Relaxed point defects in Li4Sc2O5 (R3m)

Each is one defect in a periodic cell, named by the atoms that it adds and removes. Nearby atoms may have rearranged, and its site needn't be the most stable one. Unless it was free, the lattice is the bulk crystal's, which may come from another functional.

Sc in place of one O atom (Li36O44Sc19, charge +3), loosely relaxed in r2SCAN:
99
Lattice="-4.7254 -8.1847 0 4.7254 -8.1847 0 1.5751 -4.547 13.0677" pbc="T T T"
Li -1.534 -13.672 0.036
Li 1.548 -13.673 0.038
Li -3.155 -10.866 0.037
Li 3.166 -10.865 0.035
Li -4.719 -8.193 0.01
Li -1.611 -8.203 0.038
Li 1.625 -8.206 0.034
Li 0.01 -10.915 0.087
Li 0.008 -5.458 0.118
O 0.004 -12.731 0.942
O -1.571 -10.006 0.942
O 1.584 -10.002 0.946
O 0.01 -7.274 0.933
O -1.565 -4.545 0.934
O 1.581 -4.547 0.932
O -3.152 -7.281 0.956
O 3.161 -7.279 0.955
O 0.005 -1.814 0.96
Sc 0.006 -14.556 2.221
Sc -1.569 -11.822 2.206
Sc 1.586 -11.821 2.21
Sc -3.15 -9.091 2.224
Sc 0.007 -9.092 2.21
Sc 3.158 -9.091 2.226
Sc -1.574 -6.367 2.218
Sc 1.587 -6.372 2.215
Sc 0.001 -3.63 2.215
O 0.002 -16.371 3.173
O -1.574 -13.638 3.168
O 1.582 -13.637 3.155
O -3.144 -10.922 3.17
O 0.007 -10.912 3.165
O 3.154 -10.914 3.178
O -1.564 -8.186 3.156
O 1.577 -8.185 3.178
O 0.01 -5.456 3.161
Li -0.064 -16.4 5.007
Li -1.679 -13.583 5.017
Li 1.567 -13.573 4.995
Li -3.153 -11.026 5.019
Li -0.011 -10.914 5.044
Li -1.524 -8.217 4.997
Li 0.094 -5.402 5.014
Li 3.151 -10.915 5.053
Li 1.567 -8.175 5.053
O 1.568 -15.46 6.03
O 0.014 -12.715 6.092
O 3.121 -12.715 6.09
O -1.557 -9.995 6.092
O 4.696 -9.996 6.098
O -0.005 -7.3 6.093
O 3.14 -7.298 6.095
O 1.569 -4.547 6.106
O 1.566 -10.003 6.15
Sc 1.573 -17.351 7.115
Sc -0.069 -14.51 7.113
Sc 3.206 -14.509 7.114
Sc 1.57 -11.792 7.348
Sc 3.115 -9.107 7.349
Sc -1.586 -11.822 7.387
Sc 4.718 -11.829 7.388
Sc 0.016 -9.106 7.351
Sc 1.566 -6.361 7.39
O -1.542 -13.664 8.262
O -3.159 -10.868 8.262
O 0.006 -10.905 8.33
O 3.131 -10.904 8.332
O 1.567 -8.199 8.334
O -0.048 -5.482 8.265
O 0.075 -16.325 8.365
O 1.568 -13.73 8.368
O -1.667 -8.134 8.37
Sc 1.564 -15.459 9.395
Li 1.58 -19.118 10.198
Li -0.601 -16.726 10.191
Li -1.577 -13.632 10.2
Li 4.743 -13.629 10.2
Li 1.584 -12.947 10.196
Li -0.984 -8.525 10.204
Li 0.041 -10.891 10.323
Li 3.12 -10.895 10.325
Li 1.577 -8.234 10.322
O 0.029 -12.705 11.216
O 3.138 -12.704 11.216
O -1.53 -10.004 11.219
O 4.696 -10.003 11.216
O 0.023 -7.307 11.218
O 3.146 -7.307 11.215
O 1.582 -4.55 11.173
O 1.584 -10.004 11.296
Li 1.582 -17.334 11.621
Li -0.038 -14.529 11.625
Li 3.202 -14.529 11.612
Li -1.578 -11.829 11.594
Li 4.743 -11.828 11.595
Li 1.584 -6.362 11.575
Li 1.583 -11.774 11.887
Li 0.051 -9.117 11.886
Li 3.116 -9.116 11.889

Sc in place of one O atom (Li36O44Sc19, charge +5), loosely relaxed in r2SCAN:
99
Lattice="-4.7254 -8.1847 0 4.7254 -8.1847 0 1.5751 -4.547 13.0677" pbc="T T T"
Li -1.541 -8.162 0.086
Li 1.624 -8.149 0.075
Li -3.044 -5.571 0.078
Li 3.115 -5.557 0.076
Li 0.024 -5.516 0.127
Li -1.464 -2.823 0.082
Li 1.509 -2.834 0.086
Li 0.024 -10.95 0.223
O 0.027 -12.775 0.849
O -1.559 -10.049 0.856
O 1.605 -10.043 0.855
O -3.106 -7.327 0.939
O 0.031 -7.311 0.933
O 3.174 -7.319 0.935
O -1.527 -4.603 0.944
O 1.585 -4.604 0.935
O 0.03 -1.879 0.945
Sc 0.026 -14.604 2.195
Sc -1.563 -11.871 2.206
Sc 1.617 -11.87 2.204
Sc -3.132 -9.133 2.206
Sc 0.032 -9.116 2.218
Sc 3.186 -9.132 2.194
Sc 1.603 -6.41 2.249
Sc -1.548 -6.408 2.26
Sc 0.024 -3.682 2.262
O 0.022 -16.413 3.14
O -1.54 -13.673 3.146
O 1.587 -13.67 3.136
O 0.025 -10.952 3.114
O -3.109 -10.955 3.164
O 3.161 -10.945 3.162
O -1.542 -8.245 3.152
O 1.603 -8.24 3.161
O 0.033 -5.503 3.191
Li -0.06 -16.359 4.993
Li -1.721 -13.499 4.994
Li 1.554 -13.526 4.98
Li -3.181 -10.918 5.038
Li -0.063 -10.859 5.005
Li 3.139 -10.85 5.037
Li -1.586 -8.162 5.014
Li 1.545 -8.12 5.038
Li 0.045 -5.345 5.043
O 1.537 -15.392 6.045
O -0.02 -12.628 6.068
O 3.082 -12.642 6.098
O -1.6 -9.896 6.134
O 1.524 -9.914 6.146
O 4.662 -9.904 6.131
O -0.059 -7.239 6.119
O 3.102 -7.242 6.085
O 1.531 -4.468 6.105
Sc -0.109 -14.433 7.06
Sc 3.16 -14.441 7.141
Sc 1.532 -17.253 7.191
Sc 1.529 -11.699 7.283
Sc -0.01 -9.033 7.327
Sc 3.072 -9.031 7.324
Sc 4.686 -11.75 7.384
Sc -1.622 -11.747 7.377
Sc 1.533 -6.288 7.37
O -1.565 -13.6 8.236
O -3.191 -10.801 8.28
O -0.02 -10.828 8.331
O 3.081 -10.831 8.349
O 1.53 -8.13 8.337
O -0.077 -5.409 8.259
O 0.067 -16.182 8.424
O 1.512 -13.657 8.359
O -1.834 -7.964 8.507
Sc 1.414 -15.228 9.501
Li 1.67 -12.672 10.006
Li -1.569 -13.703 10.11
Li 4.754 -13.683 10.132
Li 4.065 -8.688 10.074
Li -0.984 -8.58 10.118
Li 1.614 -19.135 10.153
Li 0.063 -10.877 10.269
Li 3.172 -10.914 10.313
Li 1.576 -8.312 10.272
O 0.144 -12.87 11.157
O 3.144 -12.791 11.19
O -1.505 -10.04 11.223
O 4.736 -10.025 11.218
O 0.003 -7.388 11.229
O 3.226 -7.398 11.201
O 1.629 -4.621 11.156
O 1.611 -10.089 11.27
Li -1.518 -11.906 11.533
Li 1.608 -6.429 11.549
Li 4.789 -11.89 11.567
Li 1.616 -17.681 11.864
Li -0.326 -14.427 11.907
Li 3.505 -14.419 11.868
Li 1.613 -11.859 11.88
Li 0.077 -9.179 11.857
Li 3.136 -9.179 11.874
Li -3.102 -12.79 13.062

Sc in place of one O atom (Li36O44Sc19, charge -1, atomic moments summing to 1.5 μB), loosely relaxed in r2SCAN:
99
Lattice="-4.7254 -8.1847 0 4.7254 -8.1847 0 1.5751 -4.547 13.0677" pbc="T T T"
Li -1.572 -13.637 0.017
Li -3.151 -10.894 0.02
Li 0.007 -10.898 0.002
Li 3.144 -10.896 0.004
Li 1.577 -8.193 0.008
Li -0.002 -5.451 0.021
O -3.151 -7.267 0.739
O 0.005 -12.689 0.887
O -1.543 -10.003 0.898
O 1.575 -9.994 0.913
O 0.023 -7.29 0.888
O 3.132 -7.288 0.889
O -1.581 -4.502 0.888
O 1.577 -4.539 0.921
O -0.031 -1.815 0.899
Sc 0.057 -14.57 2.111
Sc -3.147 -9.021 2.141
Sc -1.631 -6.389 2.101
Sc -1.572 -11.812 2.208
Sc 1.572 -11.815 2.172
Sc -0.011 -9.08 2.181
Sc 3.161 -9.078 2.182
Sc 1.575 -6.358 2.207
Sc 0 -3.63 2.208
O -1.578 -13.637 3.153
O -3.151 -10.917 3.161
O -0.014 -10.915 3.2
O 3.162 -10.917 3.195
O 1.574 -8.174 3.185
O -0.001 -5.453 3.152
O -0.062 -16.391 3.302
O 1.578 -13.565 3.298
O -1.513 -8.204 3.306
Sc 1.574 -15.43 4.314
Li -1.59 -13.636 5.027
Li 1.571 -12.919 5.016
Li -3.151 -10.93 5.031
Li -0.993 -8.539 5.037
Li 4.141 -8.536 5.036
Li 0.014 -5.452 5.026
Li -0.039 -10.935 5.094
Li 3.183 -10.935 5.092
Li 1.573 -8.17 5.09
O -0.005 -12.686 6.096
O 3.152 -12.685 6.095
O -1.524 -10.049 6.102
O 4.67 -10.048 6.102
O 0.054 -7.314 6.107
O 3.093 -7.314 6.108
O 1.572 -4.562 6.1
O 1.574 -10.019 6.153
Sc 1.57 -17.318 7.311
Sc -0.026 -14.553 7.311
Sc 3.17 -14.553 7.309
Sc 1.573 -6.383 7.35
Sc -1.577 -11.835 7.351
Sc 1.573 -11.828 7.44
Sc 4.722 -11.832 7.351
Sc 0.008 -9.112 7.439
Sc 3.138 -9.113 7.438
O 0.027 -16.365 8.263
O -1.573 -13.651 8.287
O 1.572 -13.692 8.259
O -3.152 -10.922 8.285
O -1.61 -8.181 8.259
O -0.008 -5.467 8.284
O -0.008 -10.931 8.352
O 3.153 -10.931 8.354
O 1.574 -8.191 8.355
Li 1.587 -19.097 10.222
Li 0.016 -16.363 10.21
Li 3.134 -16.363 10.208
Li 1.576 -13.654 10.207
Li -1.57 -13.621 10.22
Li 4.721 -13.636 10.214
Li -0.014 -10.919 10.265
Li 3.157 -10.914 10.265
Li 1.576 -8.18 10.263
O 1.578 -15.455 11.177
O 0.006 -12.734 11.169
O 3.152 -12.732 11.183
O -1.577 -9.991 11.168
O 1.578 -9.999 11.209
O 4.726 -9.999 11.196
O -0.002 -7.268 11.18
O 3.152 -7.272 11.197
O 1.571 -4.547 11.163
Li 1.57 -17.266 11.605
Li 0.002 -14.553 11.591
Li 3.152 -14.545 11.592
Li -1.579 -11.817 11.649
Li 1.583 -11.823 11.612
Li 4.727 -11.818 11.606
Li 0 -9.078 11.609
Li 3.158 -9.083 11.615
Li 1.575 -6.36 11.589
Li 3.148 -18.144 13.033
Li 0.024 -12.754 13.036
Li 6.273 -12.754 13.034

Sc in place of one O atom (Li36O44Sc19, charge +2, atomic moments summing to 0.8 μB), loosely relaxed in r2SCAN:
99
Lattice="-4.7254 -8.1847 0 4.7254 -8.1847 0 1.5751 -4.547 13.0677" pbc="T T T"
O -3.146 -7.259 0.939
O 0.014 -12.707 0.961
O -1.556 -9.985 0.98
O 1.59 -9.978 1.019
O 0.022 -7.279 0.979
O 3.151 -7.282 0.991
O -1.576 -4.513 0.959
O 1.574 -4.537 1.004
O -0.015 -1.796 0.99
Sc -0.053 -14.5 2.064
Sc -3.146 -9.151 2.059
Sc -1.538 -6.329 2.107
Sc 1.582 -11.796 2.198
Sc 0.01 -9.082 2.227
Sc 3.137 -9.093 2.231
Sc -1.573 -11.812 2.27
Sc 1.565 -6.353 2.252
Sc -0.006 -3.638 2.258
O -1.557 -13.65 3.167
O -3.157 -10.885 3.167
O 0.009 -10.903 3.221
O 3.138 -10.893 3.223
O 1.58 -8.192 3.224
O -0.024 -5.462 3.182
O 0.115 -16.302 3.291
O 1.538 -13.662 3.252
O -1.658 -8.182 3.282
Sc 1.609 -15.395 4.378
Li 1.555 -12.828 4.999
Li -0.974 -8.577 5.048
Li -1.59 -13.649 5.077
Li -3.155 -10.933 5.076
Li -0.04 -10.93 5.148
Li 4.157 -8.532 5.066
Li 0.009 -5.463 5.086
Li 3.177 -10.92 5.152
Li 1.576 -8.189 5.152
O 0 -12.709 6.073
O 3.131 -12.714 6.066
O -1.54 -10.046 6.085
O 1.568 -10.026 6.136
O 4.682 -10.04 6.086
O 0.025 -7.319 6.084
O 3.11 -7.314 6.09
O 1.57 -4.566 6.075
Sc 1.575 -17.339 7.344
Sc -0.045 -14.548 7.348
Sc -1.591 -11.844 7.346
Sc 4.729 -11.848 7.341
Sc 1.567 -6.376 7.342
Sc 3.188 -14.549 7.356
Sc 1.569 -11.833 7.449
Sc 3.133 -9.119 7.45
Sc 0.003 -9.119 7.451
O 0.03 -16.37 8.258
O -1.583 -13.654 8.284
O 1.57 -13.699 8.265
O -3.158 -10.933 8.282
O -0.02 -10.943 8.338
O 3.161 -10.944 8.334
O -1.613 -8.186 8.267
O 1.568 -8.184 8.337
O -0.002 -5.467 8.288
Li 1.591 -19.095 10.191
Li 3.131 -16.367 10.192
Li 0.05 -16.346 10.175
Li 1.572 -13.66 10.19
Li -1.571 -13.622 10.19
Li 4.729 -13.638 10.195
Li -0.02 -10.919 10.23
Li 3.162 -10.948 10.217
Li 1.547 -8.158 10.221
O 1.575 -15.457 11.195
O 0.003 -12.73 11.18
O 3.155 -12.73 11.193
O -1.575 -9.999 11.177
O 1.575 -10.001 11.181
O 4.728 -10 11.174
O 0.004 -7.268 11.193
O 3.152 -7.273 11.175
O 1.577 -4.543 11.178
Li 3.153 -9.089 11.411
Li 1.573 -17.279 11.536
Li -0.008 -14.544 11.521
Li 3.155 -14.544 11.517
Li 1.58 -11.818 11.51
Li 4.735 -11.814 11.508
Li 0.002 -9.086 11.525
Li 1.585 -6.353 11.509
Li -1.578 -11.82 11.55
Li 1.569 -15.448 13.049
Li 0.045 -12.723 13.02
Li 6.266 -12.738 13.019
Li -1.557 -9.968 13.016
Li 1.629 -9.967 13.031
Li 4.644 -9.953 13.02
Li 3.148 -7.368 13.019
Li 0.012 -7.268 13.05
Li 3.149 -12.717 13.054

Sc in place of one O atom (Li36O44Sc19, charge +4, atomic moments summing to 0.5 μB), relaxed in r2SCAN:
99
Lattice="-4.7254 -8.1847 0 4.7254 -8.1847 0 1.5751 -4.547 13.0677" pbc="T T T"
Li 0.004 -0.006 -0.001
Li 0.004 -10.913 0.134
Li -1.605 -8.152 0.057
Li 1.613 -8.154 0.052
Li -3.132 -5.504 0.058
Li 0.004 -5.457 0.122
Li 3.139 -5.504 0.054
Li -1.523 -2.714 0.053
Li 1.53 -2.716 0.054
O 0.002 -12.73 0.884
O -1.572 -10.004 0.885
O 1.58 -10.002 0.885
O -3.148 -7.276 0.947
O 0.006 -7.267 0.932
O 3.152 -7.275 0.944
O -1.562 -4.548 0.933
O 1.572 -4.55 0.93
O 0.003 -1.819 0.948
Sc 0 -14.557 2.204
Sc -1.578 -11.824 2.194
Sc 1.585 -11.818 2.198
Sc -3.155 -9.092 2.207
Sc 0.009 -9.088 2.199
Sc 3.155 -9.091 2.205
Sc -1.573 -6.366 2.233
Sc 1.582 -6.37 2.227
Sc 0.002 -3.63 2.229
O -0.001 -16.371 3.149
O 1.572 -13.628 3.14
O 0.001 -10.913 3.135
O -1.564 -8.196 3.142
O -1.571 -13.63 3.155
O -3.137 -10.917 3.158
O 3.144 -10.912 3.162
O 1.574 -8.192 3.162
O 0.008 -5.454 3.171
Li -0.049 -16.396 4.997
Li -1.664 -13.584 5.018
Li 1.57 -13.583 4.993
Li -3.145 -11.017 5.02
Li -0.015 -10.92 5.027
Li 3.157 -10.918 5.043
Li -1.529 -8.216 4.995
Li 1.573 -8.174 5.043
Li 0.089 -5.406 5.03
O 1.572 -15.461 6.046
O 0.027 -12.718 6.104
O 3.117 -12.718 6.107
O -1.552 -9.986 6.105
O 4.696 -9.987 6.105
O -0.005 -7.309 6.108
O 3.149 -7.308 6.105
O 1.574 -4.548 6.113
O 1.572 -10.005 6.152
Sc 1.572 -17.348 7.129
Sc -0.064 -14.516 7.126
Sc 3.208 -14.515 7.128
Sc 1.571 -11.785 7.334
Sc 0.028 -9.113 7.334
Sc 3.117 -9.112 7.333
Sc -1.579 -11.822 7.386
Sc 4.725 -11.821 7.386
Sc 1.573 -6.364 7.388
O -1.538 -13.663 8.262
O -3.152 -10.868 8.263
O 0.015 -10.903 8.342
O 3.129 -10.902 8.342
O 1.572 -8.208 8.343
O -0.041 -5.479 8.262
O 0.121 -16.298 8.413
O 1.571 -13.789 8.416
O -1.707 -8.111 8.417
Sc 1.568 -15.461 9.482
Li 1.58 -12.851 10.118
Li -0.893 -8.58 10.12
Li 4.038 -8.588 10.116
Li 1.58 -19.111 10.171
Li -1.579 -13.632 10.17
Li 4.74 -13.631 10.17
Li 0.044 -10.89 10.315
Li 3.113 -10.892 10.314
Li 1.576 -8.238 10.312
O 0.044 -12.721 11.212
O 3.116 -12.72 11.21
O -1.539 -9.979 11.213
O 4.699 -9.977 11.21
O -0.005 -7.317 11.211
O 3.167 -7.317 11.21
O 1.579 -4.55 11.16
O 1.58 -10.004 11.288
Li -1.58 -11.828 11.579
Li 4.74 -11.827 11.576
Li 1.581 -6.36 11.563
Li -0.149 -14.463 11.748
Li 3.307 -14.464 11.737
Li 1.58 -17.456 11.751
Li 1.58 -11.777 11.89
Li 0.044 -9.115 11.89
Li 3.116 -9.115 11.891

Sc in place of one O atom (Li36O44Sc19, charge -2, atomic moments summing to 2.2 μB), loosely relaxed in r2SCAN:
99
Lattice="-4.7254 -8.1847 0 4.7254 -8.1847 0 1.5751 -4.547 13.0677" pbc="T T T"
Li -1.565 -13.649 0.023
Li -3.152 -10.896 0.023
Li 0.013 -10.901 0.007
Li 3.137 -10.899 0.011
Li 1.577 -8.202 0.014
Li -0.011 -5.463 0.029
O -3.151 -7.271 0.748
O 0.002 -12.694 0.871
O -1.542 -10.011 0.875
O 1.575 -9.997 0.901
O 0.024 -7.294 0.88
O 3.128 -7.293 0.88
O -1.578 -4.509 0.874
O 1.577 -4.545 0.897
O -0.033 -1.825 0.88
Sc 0.054 -14.577 2.125
Sc -3.151 -9.027 2.134
Sc -1.631 -6.394 2.126
Sc -1.572 -11.818 2.2
Sc 1.57 -11.837 2.172
Sc -0.021 -9.089 2.18
Sc 3.168 -9.086 2.186
Sc 1.574 -6.368 2.199
Sc -0.002 -3.635 2.2
O -1.592 -13.641 3.145
O -3.153 -10.929 3.15
O 0.011 -5.455 3.142
O -0.02 -10.929 3.195
O 3.161 -10.929 3.191
O 1.57 -8.184 3.186
O -0.059 -16.409 3.312
O 1.568 -13.584 3.303
O -1.525 -8.23 3.305
Sc 1.575 -15.46 4.33
Li -1.575 -13.649 5.018
Li 1.589 -12.959 5.028
Li -3.151 -10.934 5.022
Li -0.017 -5.473 5.015
Li -0.034 -10.919 5.091
Li 3.181 -10.913 5.093
Li -0.987 -8.465 5.055
Li 4.146 -8.475 5.069
Li 1.579 -8.175 5.101
O -0.002 -12.658 6.096
O 3.156 -12.637 6.103
O -1.52 -10.032 6.092
O 4.664 -10.04 6.1
O 0.114 -7.327 6.124
O 3.044 -7.323 6.125
O 1.576 -4.547 6.09
O 1.576 -10.011 6.157
Sc 1.569 -17.291 7.278
Sc -0.024 -14.552 7.271
Sc 3.176 -14.543 7.256
Sc -1.58 -11.823 7.343
Sc 4.727 -11.825 7.347
Sc 1.577 -11.82 7.434
Sc 0.014 -9.099 7.439
Sc 3.132 -9.102 7.443
Sc 1.572 -6.372 7.358
O 1.575 -13.691 8.236
O 0.023 -16.356 8.267
O -1.567 -13.633 8.285
O -3.149 -10.899 8.283
O -1.606 -8.165 8.25
O -0.008 -5.45 8.284
O -0.007 -10.922 8.358
O 3.155 -10.921 8.367
O 1.574 -8.187 8.385
Li 1.587 -19.092 10.212
Li 0.014 -16.364 10.204
Li 3.133 -16.363 10.193
Li 1.575 -13.663 10.184
Li -1.566 -13.626 10.209
Li 4.717 -13.639 10.202
Li -0.013 -10.918 10.264
Li 3.155 -10.911 10.267
Li 1.578 -8.186 10.276
O 1.578 -15.458 11.176
O 0.005 -12.736 11.174
O 3.152 -12.735 11.184
O -1.577 -9.994 11.175
O 1.576 -10.003 11.219
O 4.727 -10.002 11.2
O -0.003 -7.272 11.185
O 3.151 -7.275 11.202
O 1.571 -4.548 11.168
Li 1.572 -17.268 11.618
Li 0.005 -14.555 11.607
Li 3.15 -14.547 11.598
Li 1.583 -11.83 11.619
Li 4.726 -11.823 11.611
Li -0.004 -9.08 11.626
Li 3.16 -9.087 11.642
Li 1.573 -6.36 11.602
Li -1.581 -11.821 11.652
Li 3.148 -18.161 13.048
Li 6.273 -12.75 13.046
Li 0.022 -12.749 13.047

Sc in place of one Li atom (Li35O45Sc19, charge +2), loosely relaxed in r2SCAN:
99
Lattice="-4.7254 -8.1847 0 4.7254 -8.1847 0 1.5751 -4.547 13.0677" pbc="T T T"
Li 0.044 -5.44 0.014
Li 3.119 -5.432 0.015
Li 1.574 -2.771 0.015
Li 1.578 -13.345 0.102
Li 0.018 -10.911 0.054
Li 3.136 -10.9 0.055
Li -1.315 -8.334 0.102
Li 4.469 -8.33 0.104
Li 1.571 -8.205 0.056
O -3.148 -7.273 0.792
O 0 -12.709 0.959
O -1.555 -10.018 0.956
O 1.576 -10.003 1.006
O 0.022 -7.282 0.956
O 3.13 -7.28 0.955
O -1.569 -4.523 0.954
O 1.577 -4.545 0.964
O -0.016 -1.83 0.955
Sc -0.016 -14.538 2.21
Sc -1.576 -11.821 2.234
Sc -3.15 -9.112 2.206
Sc -1.556 -6.352 2.206
Sc 1.577 -6.363 2.233
Sc 0.002 -3.636 2.232
Sc 1.579 -11.805 2.3
Sc 0.015 -9.099 2.3
Sc 3.139 -9.099 2.298
O 0.024 -16.355 3.135
O 1.577 -13.667 3.134
O -1.597 -8.169 3.133
O -1.562 -13.648 3.158
O -3.15 -10.896 3.157
O -0.007 -10.917 3.201
O 3.162 -10.915 3.201
O 1.577 -8.173 3.202
O -0.011 -5.463 3.156
Li 0.005 -16.369 5.066
Li 1.583 -13.66 5.063
Li -1.572 -13.647 5.071
Li -3.152 -10.907 5.069
Li -0.004 -10.918 5.096
Li 3.158 -10.906 5.097
Li -1.589 -8.171 5.062
Li 1.587 -8.183 5.098
Li -0.009 -5.464 5.068
O 0.004 -12.735 6.047
O -1.575 -10 6.045
O 1.572 -4.55 6.042
O 1.579 -15.46 6.052
O 3.15 -12.736 6.051
O 1.579 -10.002 6.053
O 4.724 -10.001 6.052
O -0.003 -7.274 6.051
O 3.152 -7.28 6.052
Sc 1.581 -17.272 7.289
Sc 0.009 -14.552 7.286
Sc 3.153 -14.549 7.317
Sc -1.578 -11.823 7.289
Sc 1.583 -11.829 7.29
Sc 4.721 -11.832 7.284
Sc -0.003 -9.085 7.286
Sc 3.15 -9.095 7.313
Sc 1.565 -6.364 7.288
O -1.575 -13.644 8.245
O -3.154 -10.914 8.244
O 0 -10.913 8.245
O 0.006 -16.367 8.27
O 1.572 -13.642 8.275
O 3.155 -10.92 8.27
O -1.574 -8.188 8.274
O 1.571 -8.18 8.27
O 0.004 -5.454 8.276
Li 1.279 -18.973 10.017
Li -1.561 -13.965 10.017
Li 0.265 -10.734 10.02
Li 0.026 -16.36 10.142
Li 3.148 -10.934 10.143
Li 1.559 -8.171 10.143
Li 3.159 -16.273 10.162
Li 1.659 -13.692 10.162
Li 4.641 -13.687 10.164
O 1.593 -15.458 11.22
O 3.148 -12.751 11.223
O 1.575 -10.005 11.189
O 4.731 -10.01 11.191
O -0.011 -7.265 11.222
O 3.153 -7.271 11.191
O 1.521 -4.569 11.25
O 0.051 -12.766 11.252
O -1.559 -9.948 11.252
Li 3.155 -9.092 11.508
Li 1.539 -17.24 11.583
Li 0.022 -14.616 11.605
Li 3.151 -14.55 11.64
Li 1.637 -11.806 11.591
Li 4.655 -11.807 11.612
Li 0.055 -9.041 11.611
Li 1.56 -6.421 11.598
Sc -1.572 -11.822 11.73
